Relaxed surfaces of La3SnSi (I4/mcm)

Miller indices refer to the conventional cell with roughly a = 12.2 Å, c = 15.8 Å. A slab's termination, or an adsorbate's site, needn't be the most stable one. Unless it was free, the lattice is the bulk crystal's, which may come from another functional.

A (213) slab (72 La, 24 Si and 24 Sn atoms, net moment 11.6 μB), relaxed in r2SCAN+rVV10 with the first 46 atoms held:
120
Lattice="11.8135 0 0 -5.4661 26.6376 0 0 0 27.8393" pbc="T T F"
La 7.86 18.123 11.702
La 9.632 1.545 11.8
La 10.46 4.95 11.816
La 5.622 7.105 11.796
La 4.055 13.288 12.125
La -2.35 22.789 12.17
Sn 6.267 1.47 12.36
Si -1.852 11.701 12.485
La 7.032 10.61 12.618
La 7.86 14.015 12.634
La 1.078 10.659 12.836
Sn -1.426 16.242 12.931
Si 5.569 16.234 12.897
Si 4.055 9.493 12.986
Sn 8.495 7.409 13.133
La 2.488 16.297 13.174
Sn 1.843 19.415 13.181
La 4.166 21.871 13.231
Si 7.229 20.798 13.442
La -1.522 19.724 13.653
Sn 0.801 22.181 13.704
La 0.156 25.298 13.711
Sn -0.385 7.549 13.752
Si 4.055 5.465 13.899
La 7.032 4.298 14.049
Si -2.925 25.361 13.987
Sn 4.07 25.353 13.954
La 0.25 0.943 14.251
La 1.078 4.348 14.267
Si 9.962 3.256 14.4
Sn 1.843 13.487 14.524
La 4.994 18.806 14.714
La 4.055 1.669 14.76
La 2.488 7.852 15.089
La 9.463 10.007 15.068
La -1.522 13.412 15.084
La 6.036 7.885 15.235
La 6.597 23.472 15.182
Si 7.229 12.353 15.357
La 7.86 1.233 15.532
La -3.392 16.82 15.479
La 4.166 11.293 15.63
La 4.994 14.698 15.646
La 0.156 16.853 15.625
La 9.463 5.899 16
La -1.411 23.036 15.955
La 1.039 8.125 7.98
La 5.525 24.041 8.011
La 2.578 24.041 8.103
La 9.675 3.486 8.297
Si 3.608 1.939 8.758
La 7.63 6.575 8.865
La 0.69 1.057 9.047
Sn 3.846 6.701 9.009
La 6.369 0.992 9.089
La 1.496 4.2 9.056
Si -1.018 6.269 9.052
Si 4.06 26.449 9.179
Sn -3.335 24.257 9.296
Sn 7.341 9.703 9.401
La -2.202 12.118 9.583
Sn -0.402 24.428 9.674
La 4.016 10.037 9.801
Si 0.965 10.464 9.764
La 5.705 15.575 9.859
Sn 6.332 12.425 9.959
Sn -2.367 15.511 10.14
Si 4.109 22.378 10.126
Si 2.698 15.765 10.333
La 0.103 17.692 10.323
La 7.14 21.06 10.372
La 0.971 21.358 10.506
Sn 7.49 3.864 10.635
Si -1.713 20.045 10.636
La 3.947 18.651 10.729
La -1.583 8.917 10.847
La 4.107 3.79 11.079
La 2.368 24.793 11.245
La 3.157 0.204 11.257
La 0.282 13.768 11.293
La 6.025 24.743 11.381
La 2.035 7.239 11.633
Si 1.034 2.613 11.688
Sn 0.637 11.086 16.245
La 1.589 20.23 16.41
Si 4.504 21.433 16.36
La 2.417 23.835 16.386
La 7.5 20.376 16.619
Si -0.083 25.998 16.655
Sn 4.965 26.002 16.842
La 4.072 5.121 16.945
Si -1.404 19.169 16.899
Sn 1.889 2.607 17.066
Sn 3.007 17.167 17.059
La -3.298 26.048 17.15
Si 7.147 3.947 17.321
La 10.296 2.77 17.365
Sn 0.698 5.237 17.48
Sn 6.078 17.3 17.575
Si -1.388 15.234 17.741
Si 8.972 8.594 17.76
La 1.612 13.944 17.792
La 0.407 8.346 17.931
Sn 4.239 8.384 17.877
La 6.587 10.819 17.973
La 7.578 13.982 17.977
Si 4.525 13.199 18.261
La 5.152 1.826 18.377
Sn -3.473 23.106 18.497
La -1.595 11.24 18.62
La 6.957 6.679 18.785
La 4.971 23.101 18.752
La 4.192 19.812 18.871
Si 1.513 22.194 18.904
La 0.406 17.384 19.044
La -3.011 17.734 19.168
La -0.331 24.545 19.266
La -1.208 20.855 19.425
La 4.314 15.648 19.699
Sn 7.216 20.78 19.924

A (211) slab (48 La, 16 Si and 16 Sn atoms, net moment 9.5 μB), relaxed in r2SCAN+rVV10 with the first 31 atoms held:
80
Lattice="11.8135 0 0 4.5848 19.6786 0 0 0 25.8684" pbc="T T F"
Sn 3.159 3.258 11.045
Si 10.153 3.289 11.03
Si 7.759 18.03 11.15
La 7.073 3.034 11.155
La 7.869 14.842 11.408
Si 8.199 11.745 11.708
Sn 4.505 14.453 11.818
La 4.835 6.067 12.014
La 2.403 8.59 12.036
Sn 10.852 8.028 12.092
La 13.167 16.086 12.056
La 1.193 0.911 12.195
La 4.74 0.777 12.261
La 12.445 4.887 12.592
La 8.64 5.739 12.839
Sn 12.198 19.224 12.864
Si 5.466 9.1 13.004
Sn 15.132 18.654 13.144
La 14.106 12.461 13.169
La 10.301 13.313 13.416
La 6.192 17.423 13.747
La 9.739 17.289 13.813
Sn 11.893 10.172 13.916
La 9.579 2.113 13.951
La 8.529 9.61 13.972
La 6.098 12.133 13.994
Sn 6.427 3.746 14.19
Si 2.733 6.455 14.3
La 3.063 3.358 14.6
Si 3.174 0.169 14.858
La 3.859 15.166 14.853
La 12.935 9.096 8.233
Sn 9.738 9.584 8.17
La 8.598 3.6 8.45
La 4.84 4.224 8.477
Sn 6.368 1.119 8.655
La 5.256 7.9 8.664
La 3.203 0.463 8.924
Si 0.333 0.53 9.01
La 12.406 3.421 8.956
La 8.67 12.63 8.957
Sn 5.585 14.149 9.046
La 13.947 13.984 9.208
La 10.109 6.508 9.295
Sn 2.428 6.364 9.438
Si 13.726 17.029 9.354
La 10.753 17.48 9.705
Si 7.066 5.843 9.877
La 4.873 17.274 9.906
La 9.368 0.242 10.081
Si 14.063 11.021 10.074
Si 10.942 14.422 10.491
La 5.203 11.266 10.68
La 7.737 8.864 10.773
La 11.099 11.183 10.811
Sn 7.775 14.976 14.888
Si 12.586 14.759 15.001
La 11.6 7.008 15.194
La 5.69 6.903 15.324
La 3.188 9.356 15.314
Si 11.788 3.748 15.512
Si 8.625 7.156 15.923
La 13.276 17.892 15.907
La 6.068 0.962 15.992
Si 3.869 12.361 16.2
La 0.158 0.666 16.268
Si 8.957 1.057 16.637
Sn 8.697 11.791 16.558
La 12.29 11.627 16.681
La 8.773 4.178 16.778
Sn 5.34 3.997 16.96
La 2.202 5.542 17.033
La 10.303 14.768 17.018
La 7.688 17.623 17.041
La 5.854 10.258 17.317
Sn 4.55 17.084 17.318
La 6.243 13.996 17.516
La 14.102 14.564 17.688
Sn 12.84 8.55 17.823
La 9.636 8.931 17.956

A (321) slab (96 La, 32 Si and 32 Sn atoms, net moment 13.7 μB), relaxed in r2SCAN+rVV10 with the first 67 atoms held:
160
Lattice="11.8135 0 0 3.7036 30.6982 0 0 0 29.6545" pbc="T T F"
La 13.225 27.566 12.12
Si 13.665 21.456 12.22
La 7.701 13.12 12.353
La 7.648 24.62 12.429
La 1.193 5.045 12.532
Sn 11.012 25.184 12.469
La 9.42 28.364 12.506
La 4.74 4.901 12.574
La 5.269 15.603 12.801
La 11.129 15.389 12.864
La 5.216 27.104 12.877
Sn 7.614 3.585 12.961
Sn 10.547 2.977 13.14
Si 10.932 18.63 13.051
La 4.835 10.157 13.224
La 10.735 21.871 13.238
La 4.782 21.657 13.301
La 1.607 1.661 13.527
La 5.154 1.518 13.569
La 12.445 8.896 13.595
Sn 10.852 12.077 13.632
La 2.403 12.64 13.672
La 14.164 24.141 13.748
Si 8.199 15.805 13.881
La 8.64 9.694 13.981
La 7.869 18.908 14.109
La 14.791 29.948 14.236
Sn 6.892 29.709 14.306
Si 11.711 29.676 14.316
Sn 4.505 18.456 14.447
Si 7.759 22.095 14.393
La 9.579 5.933 14.466
Si 5.466 12.979 14.712
Si 3.174 3.864 15.032
Sn 6.427 7.502 14.977
La 13.167 20.025 14.958
Sn 7.744 26.947 15.118
Si 14.738 26.981 15.108
La 11.658 26.708 15.188
La 3.063 7.05 15.315
La 2.292 16.264 15.443
Si 2.733 10.154 15.543
La 8.582 1.818 15.676
La 8.529 13.318 15.752
Sn 11.893 13.881 15.792
La 10.301 17.062 15.829
La 9.325 24.297 15.897
La 5.778 24.441 15.855
La 6.151 4.301 16.124
La 12.01 4.087 16.187
La 6.098 15.802 16.2
Sn 12.198 22.981 16.284
Si 11.814 7.328 16.374
Sn 3.319 22.373 16.463
La 9.42 29.553 16.547
La 5.663 10.355 16.624
La 11.617 10.569 16.561
La 6.192 21.057 16.85
La 9.739 20.914 16.892
La 5.216 28.292 16.918
Sn 11.734 0.774 16.955
La 3.284 1.338 16.995
La 3.231 12.838 17.071
Si 9.08 4.502 17.204
La 13.225 29.09 17.305
La 8.751 7.606 17.432
La 3.859 18.646 17.559
La 7.814 28.758 8.18
Sn 4.696 30.005 8.322
La 13.059 29.761 8.547
Sn 13.834 18.916 8.679
Sn 6.339 5.736 9.107
Si 9.177 2.076 9.231
La 12.357 16.164 9.199
Si 13.195 26.815 9.163
La 3.197 5.205 9.262
La 8.549 8.297 9.275
La 4.803 8.748 9.315
La 4.27 16.671 9.32
La 6.774 24.43 9.267
La 10.26 26.676 9.429
La 4.353 26.822 9.373
La 6.161 2.405 9.644
La 12.297 7.895 9.69
Sn 6.839 14.871 9.686
Sn 9.688 14.318 9.836
La 0.258 2.131 9.853
Si 10.088 29.949 9.866
La 3.894 21.245 9.962
La 4.518 12.734 10.233
Sn 9.959 23.38 10.226
La 13.307 24.016 10.238
La 12.452 12.885 10.273
La 9.422 4.769 10.359
La 11.511 20.255 10.424
Si 7.316 27.106 10.55
La 9.894 10.65 10.72
La 6.933 30.261 10.829
Sn 2.359 10.334 10.936
Si 6.889 10.28 10.966
Si 3.186 2.771 11.103
La 7.682 21.155 11.077
Sn 3.617 29.757 11.071
La 8.618 17.236 11.161
Si 4.55 24.249 11.348
Si 2.399 15.108 11.469
Sn 5.526 18.769 11.549
La 8.594 0.629 11.744
La 7.095 7.334 11.845
Sn 3.107 7.543 11.795
Si 10.152 7.686 11.827
La 13.961 18.286 12.043
Si 8.587 10.787 17.505
Si 12.606 18.234 17.578
Sn 7.813 18.421 17.63
La 14.133 25.338 17.676
Sn 5.393 7.227 18.016
Si 6.336 1.772 18.14
La 2.273 8.727 18.233
Si 7.677 23.253 18.29
Si 3.992 15.675 18.433
Sn 11.005 26.916 18.35
Sn 8.6 15.455 18.495
La 7.691 26.428 18.602
La 3.21 4.986 18.659
La 12.757 15.214 18.707
Si 7.305 29.595 18.869
La 9.458 1.982 19.141
La 11.185 5.775 19.083
La 13.373 21.217 19.058
La 6.114 13.475 19.22
Sn 1.003 2.716 19.343
La 10.064 12.685 19.29
Sn 13.047 11.67 19.645
Si 4.543 26.757 19.564
La 6.977 4.747 19.671
La 10.406 17.977 19.747
La 10.645 23.822 19.653
La 4.757 23.589 19.809
Sn 4.111 10.955 19.918
La 7.133 9.817 19.977
La 10.282 29.856 20.015
La 4.388 30.064 19.998
La 6.11 17.195 20.066
La 2.392 17.658 20.129
Si 10.606 20.824 20.08
La 7.734 20.838 20.205
Si 13.604 23.957 20.211
Sn 4.562 20.176 20.341
Si 13.262 29.894 20.262
La 4.158 1.699 20.376
Si 1.679 6.97 20.662
Sn 8.76 7.251 20.899
La 13.395 26.941 20.883
La 11.455 9.057 21.021
Sn 9.924 26.722 21.113
La 4.529 7.46 21.276
La 6.844 27.97 21.255
Si 4.483 4.495 21.434
La 1.701 4.446 22.061

A (110) slab (48 La, 16 Si and 16 Sn atoms, net moment 11.2 μB), relaxed in r2SCAN+rVV10 with the first 33 atoms held:
80
Lattice="11.8135 0 0 -0.8813 11.7806 0 0 0 30.8938" pbc="T T F"
La 0.631 2.288 12.308
La 4.835 3.602 12.308
La 7.701 6.691 12.308
Si 2.292 8.835 12.35
La 8.698 10.98 12.308
La 7.073 1.257 14.414
Sn 3.159 1.506 14.414
Si 10.153 1.541 14.414
Si 7.126 4.35 14.414
Sn 2.307 4.384 14.414
La 10.207 4.634 14.414
La 4.273 6.997 14.414
La 0.726 7.147 14.414
Sn 9.666 8.518 14.414
Sn 6.732 9.153 14.414
La 3.859 10.524 14.414
La 0.312 10.674 14.414
La 0.631 2.288 16.521
La 4.835 3.602 16.521
La 7.701 6.691 16.521
Si 2.292 8.835 16.479
La 8.698 10.98 16.521
La 8.64 2.945 17.117
Sn 6.427 0.561 17.453
Sn 10.852 5.329 17.453
La 3.063 0.032 17.65
La 2.403 5.859 17.65
La 11.129 8.724 17.65
La 5.269 8.947 17.65
Si 0 0 18.744
Si 2.733 2.945 18.744
Si 5.466 5.89 18.744
Si 8.199 8.835 18.744
La 2.213 0.747 8.109
La 3.253 5.143 8.109
La 6.046 8.153 8.109
La 10.352 9.518 8.109
Si 8.64 2.945 8.56
Sn 0.072 6.442 8.676
Sn 4.513 11.229 8.676
La 8.776 0 8.83
La 5.693 2.861 8.83
La -0.227 3.03 8.83
La 8.504 5.89 8.83
La 2.292 8.835 9.008
Si 11.795 0.017 10.141
Si 2.733 2.945 10.056
Si 5.485 5.873 10.141
Si 8.199 8.835 10.056
La 3.126 0.054 11.233
La 2.34 5.837 11.233
La 11.112 8.66 11.233
La 5.286 9.011 11.233
Sn 6.443 0.578 11.309
Sn 10.836 5.312 11.309
La 8.64 2.945 11.6
La 5.621 2.874 19.877
La -0.155 3.016 19.877
La 8.485 5.961 19.877
La 7.913 11.71 19.877
Sn 0.079 6.451 20.237
Sn 4.505 11.22 20.237
La 2.292 8.835 20.348
Si 8.64 2.945 20.636
La 2.311 0.807 20.999
La 3.156 5.083 20.999
La 6.098 8.255 20.999
La 10.3 9.416 20.999
Si 3.735 7.497 22.82
Si 0.85 10.174 22.82
La 7.227 1.423 22.874
La 10.053 4.468 22.874
Sn 4.229 2.616 23.191
Sn 1.237 3.275 23.191
Sn 8.639 7.368 23.191
Sn 7.759 10.303 23.191
La 0.8 7.227 23.421
La 3.785 10.444 23.421
La 11.476 0.314 23.689
La 5.804 5.577 23.689

A (312) slab (72 La, 24 Si and 24 Sn atoms, net moment 11.5 μB), relaxed in r2SCAN+rVV10 with the first 48 atoms held:
120
Lattice="11.8135 0 0 -1.7626 29.2416 0 0 0 26.9173" pbc="T T F"
La -0.25 25.405 11.57
La 6.979 3.543 11.664
La 7.759 26.287 11.661
Sn 0.961 1.599 11.936
La 0.312 21.422 11.884
La 4.74 6.68 11.972
La -0.197 12.073 12.025
La 3.859 21.301 11.972
La 9.41 1.056 12.09
Si 1.66 6.452 12.141
Sn 8.655 6.48 12.12
La 2.403 15.626 12.128
La 5.663 11.893 12.157
La 2.235 9.585 12.451
La 7.701 16.965 12.546
Sn 10.852 15.316 12.601
Sn 6.732 20.196 12.785
Si 2.733 12.63 12.972
Si 1.852 27.251 12.972
Sn 9.666 19.685 13.16
Sn 5.546 24.566 13.344
La 8.698 22.916 13.399
La 4.113 1.055 13.494
Si 4.687 4.188 13.804
Sn 9.506 4.16 13.825
La 2.182 24.256 13.817
La -1.078 27.989 13.788
La 8.751 9.584 13.854
La 4.782 27.809 13.92
La 1.607 3.96 13.972
Sn 5.386 9.041 14.009
La 0.726 18.58 13.972
La 4.273 18.46 14.061
La 11.182 7.097 14.28
La 8.64 13.594 14.284
La 4.835 14.477 14.375
Si 2.292 21.164 14.636
Si 0 10.257 14.717
Si -0.881 24.878 14.717
Si 7.759 28.592 14.797
La 6.979 6.038 15.059
La 3.174 6.92 15.15
La 0.631 13.418 15.153
La 7.54 2.055 15.372
Sn 6.427 11.474 15.425
La 11.088 1.934 15.461
La 10.207 16.555 15.461
La 5.269 21.947 15.514
Si 8.837 8.957 8.195
La 9.074 25.449 8.318
La 6.991 11.243 8.476
La 10.434 11.595 8.461
La 8.595 5.79 8.631
La 0.097 1.79 8.804
La 6.264 2.174 8.788
Si 6.358 25.95 8.941
La 6.582 28.923 9.018
Sn 5.429 5.385 9.076
La 2.407 7.148 9.186
Si 9.182 2.785 9.433
Sn 1.345 10.31 9.35
Sn 4.182 9.968 9.675
Si 8.294 17.632 9.715
Sn 0.016 14.597 9.859
La 3.103 13.117 10.053
La 8.407 14.484 10.144
La 8.591 20.524 10.067
La 5.258 17.854 10.173
La 6.086 23.337 10.215
Sn 9.952 28.102 10.163
La 6.911 8.564 10.423
La -0.592 17.795 10.374
Sn 2.305 23.631 10.448
Si 9.157 23.581 10.537
La 1.461 28.912 10.453
La 10.708 8.544 10.563
La 3.175 3.736 10.808
La 3.929 26.407 10.797
La 11.208 4.534 11.038
Si 8.667 11.331 11.13
Si 5.478 15.009 11.244
Si 6.35 0.361 11.255
Si 2.362 18.685 11.471
La 3.106 11.122 15.632
Si 7.072 16.293 15.587
La 7.893 25.552 15.594
Sn 2.323 16.357 15.689
La -0.731 21.73 15.659
La 7.755 19.405 15.898
La 1.478 26.791 16.016
Sn 2.144 0.715 16.215
Sn 4.467 25.243 16.335
Si 9.063 7.92 16.524
Si 8.164 22.495 16.543
Sn 5 0.364 16.581
Sn 0.793 5.308 16.836
La 3.949 3.557 16.946
La 9.842 10.951 16.926
La 0.104 8.494 17.206
Si 10.058 14.042 17.165
La 6.315 8.511 17.385
Sn 3.253 14.09 17.373
La 2.285 19.44 17.375
La 2.423 22.785 17.395
La 6.9 13.919 17.546
La 9.289 4.915 17.582
La 5.92 28.231 17.635
La 9.451 28.717 17.621
Si 6.059 5.515 17.704
Sn -1.047 18.79 17.718
La 10.343 24.17 17.729
Si 9.254 1.76 17.774
La 4.959 17.053 17.764
Si 5.229 20.17 17.996
La 0.54 15.662 18.343
La 8.467 16.395 18.266
La 6.207 23.578 18.545
La 8.334 20.675 18.863
Sn -0.076 21.31 18.908
Sn 8.096 26.136 18.923

A (210) slab (96 La, 32 Si and 32 Sn atoms, net moment 18.7 μB), relaxed in r2SCAN+rVV10 with the first 66 atoms held:
160
Lattice="16.0716 0 0 0 27.3834 0 0 0 25.8504" pbc="T T F"
Si 8.036 17.083 10.777
Si 8.036 10.174 10.903
La 5.929 19.451 11.222
La 10.143 19.451 11.222
La 2.107 2.404 11.273
La 13.965 2.404 11.273
La 0 17.285 11.381
Sn 3.253 26.422 11.412
Sn 12.819 26.422 11.412
La 2.303 8.215 11.556
La 5.732 8.215 11.556
La 10.339 8.215 11.556
La 13.768 8.215 11.556
Si 0 21.907 11.556
Si 4.018 21.907 11.556
Si 8.036 21.907 11.556
Si 12.054 21.907 11.556
Sn 3.253 17.391 11.7
Sn 12.819 17.391 11.7
La 0 26.529 11.731
La 2.107 14.026 11.839
La 13.965 14.026 11.839
La 5.929 24.362 11.89
La 10.143 24.362 11.89
Si 8.036 6.256 12.209
Si 8.036 26.73 12.335
La 0 5.651 12.411
Sn 3.253 5.332 12.517
Sn 12.819 5.332 12.517
La 5.929 11.951 12.531
La 10.143 11.951 12.531
La 5.929 15.455 12.554
La 10.143 15.455 12.554
Sn 4.783 2.883 13.333
Sn 11.288 2.883 13.333
La 2.107 20.143 13.297
La 13.965 20.143 13.297
La 2.107 23.647 13.32
La 13.965 23.647 13.32
La 8.036 2.564 13.44
Si 0 8.868 13.515
Si 0 1.959 13.641
La 2.107 11.236 13.96
La 13.965 11.236 13.96
La 5.929 21.572 14.011
La 10.143 21.572 14.011
La 8.036 9.07 14.12
Sn 4.783 18.207 14.15
Sn 11.288 18.207 14.15
La 2.303 0 14.294
La 5.732 0 14.294
La 10.339 0 14.294
La 13.768 0 14.294
Si 0 13.692 14.294
Si 4.018 13.692 14.294
Si 8.036 13.692 14.294
Si 12.054 13.692 14.294
Sn 4.783 9.176 14.439
Sn 11.288 9.176 14.439
La 8.036 18.314 14.469
La 5.929 5.811 14.577
La 10.143 5.811 14.577
La 2.107 16.147 14.629
La 13.965 16.147 14.629
Si 0 25.424 14.947
Si 0 18.515 15.074
La 2.107 9.199 8.002
La 13.965 9.199 8.002
La 2.102 12.887 7.969
La 13.97 12.887 7.969
La 8.036 18.77 8.08
Sn 4.795 19.266 8.059
Sn 11.276 19.266 8.059
La 2.153 0.447 8.315
La 13.918 0.447 8.315
Sn 4.678 7.395 8.616
Sn 11.393 7.395 8.616
La 5.867 10.622 8.607
La 10.204 10.622 8.607
La 6.039 16.336 8.563
La 10.033 16.336 8.563
La 2.339 16.527 8.637
La 13.732 16.527 8.637
Si 0 18.329 8.607
La 2.125 5.145 8.835
La 13.947 5.145 8.835
Si 0 25.775 8.77
Sn 4.82 25.54 8.945
Sn 11.251 25.54 8.945
Si 0 2.804 9.047
Si 3.93 2.792 9.032
Si 12.141 2.792 9.032
La 8.036 7.568 9.2
La 8.036 26.562 9.22
La 5.862 22.219 9.264
La 10.21 22.219 9.264
Si 0 7.582 9.588
Si 0 14.433 9.566
La 8.036 13.537 9.786
Sn 4.757 13.644 9.779
Sn 11.315 13.644 9.779
La 2.094 20.172 9.761
La 13.977 20.172 9.761
La 2.037 23.773 9.75
La 14.035 23.773 9.75
Si 8.036 2.591 9.964
La 5.815 4.622 10.426
La 10.256 4.622 10.426
La 5.712 0.956 10.599
La 10.36 0.956 10.599
La 0 10.997 10.611
Sn 3.252 11.106 10.579
Sn 12.82 11.106 10.579
La 8.036 24.601 15.24
La 2.324 7.259 15.252
La 13.747 7.259 15.252
Sn 4.784 24.492 15.271
Sn 11.287 24.492 15.271
La 2.221 3.593 15.424
La 13.851 3.593 15.424
Si 0 5.624 15.886
La 5.999 11.826 16.1
La 10.072 11.826 16.1
La 5.941 15.426 16.09
La 10.13 15.426 16.09
Sn 3.279 21.954 16.072
Sn 12.793 21.954 16.072
La 0 22.062 16.064
Si 8.036 0.633 16.262
Si 8.036 21.165 16.284
La 0 9.036 16.63
La 2.174 13.379 16.587
La 13.897 13.379 16.587
La 0 0.647 16.651
Si 4.106 5.423 16.819
Si 8.036 5.411 16.803
Si 11.966 5.423 16.819
Sn 3.215 10.058 16.905
Sn 12.856 10.058 16.905
La 5.911 3.07 17.016
La 10.161 3.07 17.016
Si 8.036 9.824 17.08
Sn 3.358 0.82 17.235
Sn 12.714 0.82 17.235
Si 8.036 17.27 17.243
La 5.697 19.071 17.213
La 10.375 19.071 17.213
La 2.169 24.976 17.244
La 13.903 24.976 17.244
La 1.997 19.263 17.287
La 14.075 19.263 17.287
La 5.883 7.768 17.536
La 10.189 7.768 17.536
Sn 3.24 16.332 17.791
Sn 12.831 16.332 17.791
La 0 16.829 17.771
La 5.929 26.399 17.849
La 10.143 26.399 17.849
La 5.934 22.711 17.881
La 10.138 22.711 17.881

A (321) slab (96 La, 32 Si and 32 Sn atoms, net moment 14.4 μB), relaxed in r2SCAN+rVV10 with the first 61 atoms held:
160
Lattice="11.8135 0 0 3.7036 30.6982 0 0 0 28.6865" pbc="T T F"
Si 13.665 16.57 11.974
La 7.701 8.234 12.107
La 7.648 19.735 12.183
Sn 11.012 20.298 12.223
La 4.74 0.016 12.328
La 1.193 0.159 12.286
La 9.42 23.479 12.26
La 11.129 10.504 12.618
La 5.269 10.718 12.555
La 5.216 22.218 12.631
Sn 11.317 29.398 12.715
Si 10.932 13.745 12.805
Sn 14.251 28.79 12.894
La 4.835 5.271 12.978
La 10.735 16.986 12.992
La 4.782 16.772 13.055
La 0.631 4.011 13.349
La 8.858 27.33 13.323
La 5.31 27.474 13.281
Sn 10.852 7.191 13.386
La 2.403 7.755 13.426
La 2.35 19.255 13.502
Si 8.199 10.919 13.635
La 8.64 4.809 13.736
La 7.869 14.023 13.863
La 14.791 25.063 13.99
Si 7.759 17.209 14.147
Sn 6.892 24.824 14.06
Si 11.711 24.79 14.07
La 9.579 1.048 14.22
Sn 4.505 13.571 14.201
Si 5.466 8.094 14.466
Sn 6.427 2.617 14.731
La 13.167 15.14 14.712
Si 6.877 29.676 14.786
La 11.658 21.823 14.942
Si 2.925 22.095 14.862
Sn 7.744 22.062 14.872
La 3.063 2.165 15.07
La 2.292 11.378 15.197
Si 2.733 5.268 15.297
La 12.286 27.63 15.43
La 8.529 8.433 15.506
Sn 11.893 8.996 15.546
La 10.301 12.177 15.583
La 5.778 19.555 15.609
La 9.325 19.412 15.651
La 3.9 29.9 15.941
La 9.854 30.114 15.878
La 6.098 10.916 15.954
Sn 12.198 18.096 16.038
Si 11.814 2.443 16.128
Sn 3.319 17.488 16.217
La 11.617 5.684 16.315
La 9.42 24.667 16.302
La 5.663 5.47 16.378
La 9.739 16.028 16.646
La 6.192 16.172 16.604
La 5.216 23.407 16.672
Sn 3.624 26.587 16.709
La 6.988 27.151 16.749
Sn 4.514 25.096 8.047
La 11.222 12.07 8.141
La 7.732 7.258 8.288
Sn 2.222 13.88 8.341
La 13.008 24.928 8.269
La 6.137 13.242 8.363
Si 9.045 14.074 8.576
La 3.319 10.894 8.845
Si 13.115 21.927 8.822
Sn 6.345 0.979 8.856
La 3.204 0.2 8.97
La 4.34 21.978 8.988
Si 12.87 27.886 9.009
Si 0.338 0.251 9.094
La 8.615 3.51 9.064
La 4.86 4.036 9.064
La 6.619 19.498 9.095
La 10.139 21.912 9.151
La 0.528 3.081 9.412
La 9.945 28.231 9.401
Sn 6.579 10.149 9.466
Sn 9.708 9.451 9.563
La 4.009 27.956 9.559
La 12.714 8.349 9.714
La 3.87 16.421 9.727
Si 10.22 25.073 9.804
La 4.535 7.701 10.026
La 11.501 15.364 9.961
Sn 9.961 18.562 9.992
La 13.301 19.159 9.971
La 7.046 25.2 10.1
La 13.068 30.619 10.131
Si 7.305 22.164 10.309
La 7.785 16.111 10.475
La 10.136 5.703 10.573
Si 7.008 5.546 10.682
Sn 2.259 5.544 10.764
Sn 3.689 24.843 10.846
Si 7.006 28.456 10.872
La 8.713 12.339 11.008
Si 4.461 19.444 11.15
Sn 5.556 13.978 11.403
Sn 3.139 2.663 11.494
La 12.402 26.465 11.538
La 7.109 2.554 11.583
Si 10.183 2.77 11.643
Si 2.359 10.207 11.597
La 2.165 13.382 11.678
La 13.209 22.674 11.72
La 3.214 7.918 16.818
Si 12.801 30.3 17.041
La 13.24 24.195 17.183
La 8.764 2.808 17.266
Si 12.569 13.432 17.309
Si 8.576 5.994 17.357
Sn 7.806 13.531 17.393
La 3.844 13.63 17.35
La 14.069 20.414 17.393
Sn 5.375 2.204 17.53
Si 10.171 27.435 17.786
La 2.226 3.838 17.922
Si 7.697 18.367 18.102
Sn 10.962 22.007 18.082
Sn 8.739 10.669 18.201
Si 3.956 10.643 18.261
La 12.609 10.501 18.354
La 3.148 0.072 18.466
Si 7.337 24.703 18.623
La 13.359 16.239 18.797
La 7.609 21.662 18.815
La 6.427 8.489 18.876
Sn 4.674 28.314 18.947
La 11.252 0.822 19.003
La 13.146 27.705 18.963
Si 4.435 21.771 19.125
La 10.064 7.843 19.235
La 10.753 30.468 19.232
La 10.652 18.926 19.313
Sn 1.25 6.727 19.384
Sn 4.368 6.043 19.457
La 10.41 13.21 19.486
La 4.704 18.635 19.511
La 4.502 24.963 19.773
La 8.013 27.371 19.841
La 6.164 12.178 19.889
La 2.272 12.643 19.882
La 7.667 15.848 19.894
Si 13.545 18.928 19.911
La 10.304 24.866 19.936
La 7.62 5.317 20.112
Sn 4.573 15.243 20.054
Si 13.336 24.917 20.095
Si 1.899 2.119 20.366
Sn 8.7 2.322 20.599
La 4.808 2.957 20.568
La 3.229 8.939 20.642
La 13.46 21.927 20.645
La 11.529 4.119 20.794
Sn 10.146 21.713 20.869

A (100) slab (48 La, 16 Si and 16 Sn atoms, net moment 6.3 μB), relaxed in r2SCAN+rVV10 with the first 32 atoms held:
80
Lattice="12.2462 0 0 0 16.0716 0 0 0 27.4356" pbc="T T F"
Sn 10.098 3.253 11.429
Sn 2.149 4.783 11.429
Sn 2.149 11.288 11.429
Sn 10.098 12.819 11.429
La 6.922 2.107 11.626
La 5.324 5.929 11.626
La 5.324 10.143 11.626
La 6.922 13.965 11.626
La 0.799 2.107 13.058
La 11.447 5.929 13.058
La 11.447 10.143 13.058
La 0.799 13.965 13.058
Sn 3.974 3.253 13.255
Sn 8.272 4.783 13.255
Sn 8.272 11.288 13.255
Sn 3.974 12.819 13.255
La 4.212 0 13.493
La 8.034 8.036 13.493
Si 7.583 0 13.943
Si 4.663 8.036 13.943
La 9.901 2.107 14.604
La 2.346 5.929 14.604
La 2.346 10.143 14.604
La 9.901 13.965 14.604
Si 0 0 15.403
La 6.123 2.303 15.403
Si 0 4.018 15.403
La 6.123 5.732 15.403
Si 0 8.036 15.403
La 6.123 10.339 15.403
Si 0 12.054 15.403
La 6.123 13.768 15.403
Si 10.346 0 8.278
La 8.111 2.03 8.334
La 4.135 6.006 8.334
Si 1.901 8.036 8.278
La 4.135 10.065 8.334
La 8.111 14.042 8.334
La -0.001 2.081 9.187
La 0.001 5.955 9.187
La 0.001 10.117 9.187
La -0.001 13.99 9.187
Si 6.123 4.018 9.354
Si 6.123 12.054 9.354
Si 6.171 0 9.505
Si 6.076 8.036 9.505
La 3.814 2.131 9.922
La 8.432 5.904 9.922
La 8.432 10.167 9.922
La 3.814 13.94 9.922
Si 1.506 0 10.827
Si 10.74 8.036 10.827
La 10.152 0 11.308
La 2.094 8.036 11.308
La 2.331 2.108 16.156
La 9.915 5.927 16.156
La 9.915 10.144 16.156
La 2.331 13.963 16.156
Si 4.591 0 16.988
La 7.714 0 16.975
La 4.532 8.036 16.975
Si 7.656 8.036 16.988
Sn 8.284 3.222 17.615
Sn 3.962 4.813 17.615
Sn 3.962 11.258 17.615
Sn 8.284 12.849 17.615
La 11.532 2.19 17.749
La 0.715 5.846 17.749
La 0.715 10.226 17.749
La 11.532 13.882 17.749
La 5.304 2.141 19.06
La 6.942 5.895 19.06
La 6.942 10.176 19.06
La 5.304 13.931 19.06
Sn 2.196 3.189 19.291
Sn 10.05 4.847 19.291
Sn 10.05 11.225 19.291
Sn 2.196 12.883 19.291
La 2.479 0 19.377
La 9.767 8.036 19.377
